Relaxed structures from a DFT study of CH3C(O)CHCCH adsorbed on Mo(321)

They can include metastable forms and reference structures, such as a clean host or a free molecule. Learned potentials proposed many of the starting structures, and made any amorphous part.

A slab (C5H5Mo66O), relaxed in rev-vdW-DF2 with the first 30 atoms held:
77
Lattice="9.9571 0 0 -1.9914 11.1768 0 0 0 25" pbc="T T F"
Mo 0 0 6
Mo 7.966 1.863 6
Mo 5.974 3.726 6
Mo 3.983 5.588 6
Mo 1.991 7.451 6
Mo 0 9.314 6
Mo 2.987 0.532 6.841
Mo 0.996 2.395 6.841
Mo 8.961 4.258 6.841
Mo 6.97 6.121 6.841
Mo 4.978 7.983 6.841
Mo 2.987 9.846 6.841
Mo 5.974 1.065 7.683
Mo 3.983 2.927 7.683
Mo 1.991 4.79 7.683
Mo 0 6.653 7.683
Mo 7.966 8.516 7.683
Mo 5.974 10.379 7.683
Mo 8.961 1.597 8.525
Mo 6.97 3.46 8.525
Mo 4.978 5.322 8.525
Mo 2.987 7.185 8.525
Mo 0.996 9.048 8.525
Mo -0.996 10.911 8.525
Mo 3.983 0.266 9.366
Mo 1.991 2.129 9.366
Mo 0 3.992 9.366
Mo 7.966 5.854 9.366
Mo 5.974 7.717 9.366
Mo 3.983 9.58 9.366
Mo 6.989 0.797 10.221
Mo 4.995 2.654 10.215
Mo 3.01 4.516 10.216
Mo 1.012 6.376 10.222
Mo -0.978 8.245 10.213
Mo 6.992 10.114 10.213
Mo 7.993 3.17 11.041
Mo 0.032 1.312 11.086
Mo 6.008 5.032 11.07
Mo 4.018 6.9 11.065
Mo 2.03 8.757 11.068
Mo 0.034 10.627 11.069
Mo 3.023 1.852 11.918
Mo 1.031 3.707 11.912
Mo -0.983 5.578 11.893
Mo 6.994 7.454 11.87
Mo 5.019 9.293 11.899
Mo 3.024 11.151 11.906
Mo 7.978 0.513 12.761
Mo 6.012 2.385 12.758
Mo 4.029 4.261 12.778
Mo 2.029 6.096 12.769
Mo 0.001 7.969 12.773
Mo 7.987 9.815 12.781
Mo 6.959 4.846 13.448
Mo 8.908 2.945 13.548
Mo 4.98 6.696 13.478
Mo 2.953 8.536 13.488
Mo 0.977 10.402 13.478
Mo 0.988 1.078 13.552
Mo 3.965 1.592 14.215
Mo 5.99 8.986 14.221
Mo 3.961 10.878 14.207
Mo 1.934 3.424 14.277
Mo -0.006 5.329 14.25
Mo 7.986 7.174 14.35
C 0.278 2.206 15.29
C -0.053 3.573 15.566
O -0.965 6.157 15.946
H 0.119 1.473 16.102
C -0.71 3.993 16.804
C 8.77 5.258 16.954
H 9.079 3.261 17.601
H 6.988 6.115 17.752
C 7.984 5.79 18.1
H 8.48 6.673 18.534
H 7.855 5.031 18.88

A slab (C5H5Mo66O), relaxed in rev-vdW-DF2 with the first 30 atoms held:
77
Lattice="9.9571 0 0 -1.9914 11.1768 0 0 0 25" pbc="T T F"
Mo 0 0 6
Mo 7.966 1.863 6
Mo 5.974 3.726 6
Mo 3.983 5.588 6
Mo 1.991 7.451 6
Mo 0 9.314 6
Mo 2.987 0.532 6.841
Mo 0.996 2.395 6.841
Mo 8.961 4.258 6.841
Mo 6.97 6.121 6.841
Mo 4.978 7.983 6.841
Mo 2.987 9.846 6.841
Mo 5.974 1.065 7.683
Mo 3.983 2.927 7.683
Mo 1.991 4.79 7.683
Mo 0 6.653 7.683
Mo 7.966 8.516 7.683
Mo 5.974 10.379 7.683
Mo 8.961 1.597 8.525
Mo 6.97 3.46 8.525
Mo 4.978 5.322 8.525
Mo 2.987 7.185 8.525
Mo 0.996 9.048 8.525
Mo -0.996 10.911 8.525
Mo 3.983 0.266 9.366
Mo 1.991 2.129 9.366
Mo 0 3.992 9.366
Mo 7.966 5.854 9.366
Mo 5.974 7.717 9.366
Mo 3.983 9.58 9.366
Mo 6.988 0.794 10.216
Mo 4.999 2.662 10.213
Mo 3.004 4.523 10.225
Mo 1.014 6.378 10.198
Mo -0.983 8.242 10.221
Mo 6.986 10.11 10.212
Mo 0.036 1.305 11.075
Mo 8.005 3.17 11.073
Mo 6.012 5.049 11.069
Mo 4.024 6.893 11.072
Mo 2.029 8.756 11.068
Mo 0.031 10.623 11.062
Mo 3.015 1.831 11.905
Mo 1.027 3.707 11.908
Mo -0.979 5.582 11.893
Mo 6.993 7.457 11.871
Mo 5.011 9.287 11.917
Mo 3.021 11.162 11.901
Mo -0.012 7.974 12.737
Mo 7.969 0.52 12.768
Mo 5.994 2.387 12.768
Mo 4.03 4.215 12.774
Mo 2.008 6.142 12.791
Mo 7.968 9.829 12.779
Mo 0.958 1.058 13.497
Mo 8.964 2.936 13.499
Mo 6.99 4.847 13.465
Mo 4.96 6.676 13.534
Mo 2.925 8.623 13.507
Mo 0.943 10.403 13.481
Mo 3.936 1.555 14.231
Mo 5.983 8.992 14.23
Mo 3.944 10.914 14.224
Mo 2.033 3.494 14.255
Mo -0.046 5.279 14.266
Mo 7.979 7.19 14.337
C 3.308 5.389 14.541
C 1.972 5.682 15.056
H 4.128 5.723 15.268
O -0.491 6.653 15.806
C 1.821 6.674 16.123
C 0.592 7.17 16.45
H 2.709 7.056 16.64
H -0.157 9.119 16.855
C 0.298 8.273 17.402
H 1.212 8.626 17.896
H -0.427 7.949 18.166

A slab (C5H5Mo66O), relaxed in rev-vdW-DF2 with the first 30 atoms held:
77
Lattice="9.9571 0 0 -1.9914 11.1768 0 0 0 25" pbc="T T F"
Mo 0 0 6
Mo 7.966 1.863 6
Mo 5.974 3.726 6
Mo 3.983 5.588 6
Mo 1.991 7.451 6
Mo 0 9.314 6
Mo 2.987 0.532 6.841
Mo 0.996 2.395 6.841
Mo 8.961 4.258 6.841
Mo 6.97 6.121 6.841
Mo 4.978 7.983 6.841
Mo 2.987 9.846 6.841
Mo 5.974 1.065 7.683
Mo 3.983 2.927 7.683
Mo 1.991 4.79 7.683
Mo 0 6.653 7.683
Mo 7.966 8.516 7.683
Mo 5.974 10.379 7.683
Mo 8.961 1.597 8.525
Mo 6.97 3.46 8.525
Mo 4.978 5.322 8.525
Mo 2.987 7.185 8.525
Mo 0.996 9.048 8.525
Mo -0.996 10.911 8.525
Mo 3.983 0.266 9.366
Mo 1.991 2.129 9.366
Mo 0 3.992 9.366
Mo 7.966 5.854 9.366
Mo 5.974 7.717 9.366
Mo 3.983 9.58 9.366
Mo 6.982 0.794 10.213
Mo 4.994 2.654 10.209
Mo 3.001 4.521 10.242
Mo 1.012 6.371 10.206
Mo -0.974 8.248 10.215
Mo 6.992 10.116 10.206
Mo 0.035 1.307 11.06
Mo 7.993 3.173 11.059
Mo 6.01 5.041 11.074
Mo 4.024 6.896 11.075
Mo 2.028 8.746 11.077
Mo 0.041 10.621 11.065
Mo 3.011 1.84 11.92
Mo 0.997 3.713 11.886
Mo -0.976 5.593 11.877
Mo 7.024 7.456 11.882
Mo 5.014 9.285 11.908
Mo 3.021 11.168 11.901
Mo 7.985 0.52 12.752
Mo 5.99 2.389 12.777
Mo 4.014 4.224 12.764
Mo 1.95 6.106 12.819
Mo 0.013 7.96 12.766
Mo 7.987 9.836 12.771
Mo 0.943 1.102 13.508
Mo 8.949 2.936 13.456
Mo 6.998 4.808 13.458
Mo 4.944 6.656 13.548
Mo 2.959 8.554 13.518
Mo 0.969 10.396 13.487
Mo 3.947 1.523 14.24
Mo 7.944 7.172 14.22
Mo 5.958 9.051 14.219
Mo 3.972 10.905 14.22
Mo 1.928 3.363 14.32
Mo -0.096 5.343 14.339
C 3.46 5.383 14.63
C 3.006 6.755 14.718
H 2.682 7.092 15.719
C 3.395 4.482 15.79
O 1.032 4.654 15.962
H 4.322 4.053 16.182
C 2.201 4.227 16.485
H 1.317 2.73 17.741
C 2.11 3.49 17.782
H 3.065 3.01 18.029
H 1.856 4.199 18.587

A slab (C5H5Mo66O), relaxed in rev-vdW-DF2 with the first 30 atoms held:
77
Lattice="9.9571 0 0 -1.9914 11.1768 0 0 0 25" pbc="T T F"
Mo 0 0 6
Mo 7.966 1.863 6
Mo 5.974 3.726 6
Mo 3.983 5.588 6
Mo 1.991 7.451 6
Mo 0 9.314 6
Mo 2.987 0.532 6.841
Mo 0.996 2.395 6.841
Mo 8.961 4.258 6.841
Mo 6.97 6.121 6.841
Mo 4.978 7.983 6.841
Mo 2.987 9.846 6.841
Mo 5.974 1.065 7.683
Mo 3.983 2.927 7.683
Mo 1.991 4.79 7.683
Mo 0 6.653 7.683
Mo 7.966 8.516 7.683
Mo 5.974 10.379 7.683
Mo 8.961 1.597 8.525
Mo 6.97 3.46 8.525
Mo 4.978 5.322 8.525
Mo 2.987 7.185 8.525
Mo 0.996 9.048 8.525
Mo -0.996 10.911 8.525
Mo 3.983 0.266 9.366
Mo 1.991 2.129 9.366
Mo 0 3.992 9.366
Mo 7.966 5.854 9.366
Mo 5.974 7.717 9.366
Mo 3.983 9.58 9.366
Mo 6.994 0.796 10.211
Mo 5.005 2.66 10.217
Mo 3.014 4.521 10.223
Mo 1.009 6.375 10.213
Mo -0.981 8.238 10.214
Mo 6.99 10.103 10.221
Mo 4.006 6.898 11.036
Mo 0.038 1.299 11.063
Mo 8.011 3.181 11.066
Mo 6.012 5.043 11.07
Mo 2.026 8.757 11.074
Mo 0.033 10.62 11.068
Mo 3.023 1.834 11.897
Mo 1.038 3.708 11.901
Mo -0.961 5.604 11.935
Mo 6.985 7.449 11.915
Mo 4.998 9.297 11.9
Mo 3.028 11.165 11.892
Mo 7.995 0.527 12.765
Mo 6.001 2.394 12.761
Mo 4.003 4.246 12.757
Mo 2.037 6.105 12.765
Mo 0.063 7.973 12.771
Mo 7.986 9.782 12.79
Mo 0.958 1.068 13.483
Mo 8.984 2.936 13.47
Mo 6.99 4.768 13.534
Mo 4.963 6.677 13.527
Mo 2.963 8.576 13.476
Mo 0.956 10.396 13.49
Mo 3.954 1.564 14.203
Mo 1.991 3.43 14.214
Mo 3.959 10.92 14.226
Mo 0.026 5.282 14.272
Mo 5.911 9.103 14.274
Mo 8.011 7.208 14.358
C 6.293 6.019 15.167
C 5.982 7.372 15.51
C 6.735 4.897 15.985
O 8.856 5.934 15.973
H 6.048 4.134 16.356
C 8.065 4.904 16.375
H 5.7 7.554 16.562
H -0.291 3.613 17.001
C 8.67 3.938 17.339
H 8.029 3.057 17.468
H 8.797 4.434 18.317

A slab (C5H5Mo66O), relaxed in rev-vdW-DF2 with the first 30 atoms held:
77
Lattice="9.9571 0 0 -1.9914 11.1768 0 0 0 25" pbc="T T F"
Mo 0 0 6
Mo 7.966 1.863 6
Mo 5.974 3.726 6
Mo 3.983 5.588 6
Mo 1.991 7.451 6
Mo 0 9.314 6
Mo 2.987 0.532 6.841
Mo 0.996 2.395 6.841
Mo 8.961 4.258 6.841
Mo 6.97 6.121 6.841
Mo 4.978 7.983 6.841
Mo 2.987 9.846 6.841
Mo 5.974 1.065 7.683
Mo 3.983 2.927 7.683
Mo 1.991 4.79 7.683
Mo 0 6.653 7.683
Mo 7.966 8.516 7.683
Mo 5.974 10.379 7.683
Mo 8.961 1.597 8.525
Mo 6.97 3.46 8.525
Mo 4.978 5.322 8.525
Mo 2.987 7.185 8.525
Mo 0.996 9.048 8.525
Mo -0.996 10.911 8.525
Mo 3.983 0.266 9.366
Mo 1.991 2.129 9.366
Mo 0 3.992 9.366
Mo 7.966 5.854 9.366
Mo 5.974 7.717 9.366
Mo 3.983 9.58 9.366
Mo 6.987 0.798 10.21
Mo 4.993 2.654 10.216
Mo 3.008 4.519 10.214
Mo 1.02 6.384 10.236
Mo -0.98 8.225 10.184
Mo 6.987 10.101 10.224
Mo 0.04 1.312 11.06
Mo 7.995 3.162 11.065
Mo 6.006 5.031 11.07
Mo 4.032 6.909 11.087
Mo 2.035 8.765 11.086
Mo 0.038 10.607 11.063
Mo 3.023 1.844 11.905
Mo 1.032 3.699 11.91
Mo -0.97 5.538 11.891
Mo 7.006 7.427 11.917
Mo 5.015 9.313 11.889
Mo 3.025 11.141 11.924
Mo 7.972 9.856 12.686
Mo 7.982 0.522 12.776
Mo 5.986 2.385 12.771
Mo 4.005 4.252 12.777
Mo 2.049 6.099 12.782
Mo -0.023 7.962 12.76
Mo 0.95 1.101 13.465
Mo 8.901 2.928 13.501
Mo 6.963 4.776 13.495
Mo 5.024 6.68 13.488
Mo 2.946 8.51 13.58
Mo 0.93 10.422 13.57
Mo 3.954 1.608 14.226
Mo 1.951 3.395 14.232
Mo -0.02 5.298 14.236
Mo 4.007 10.892 14.237
Mo 7.973 7.157 14.251
Mo 5.938 9.079 14.267
C 1.309 7.21 14.58
C 0.917 8.594 14.704
H 1.266 6.634 15.553
O 7.914 8.766 15.573
C 0.298 9.372 15.781
C -1.055 9.494 16.106
H 0.971 9.917 16.452
H 9.761 0.055 16.586
C -1.528 10.508 17.099
H -0.694 11.056 17.552
H 7.832 10.024 17.887
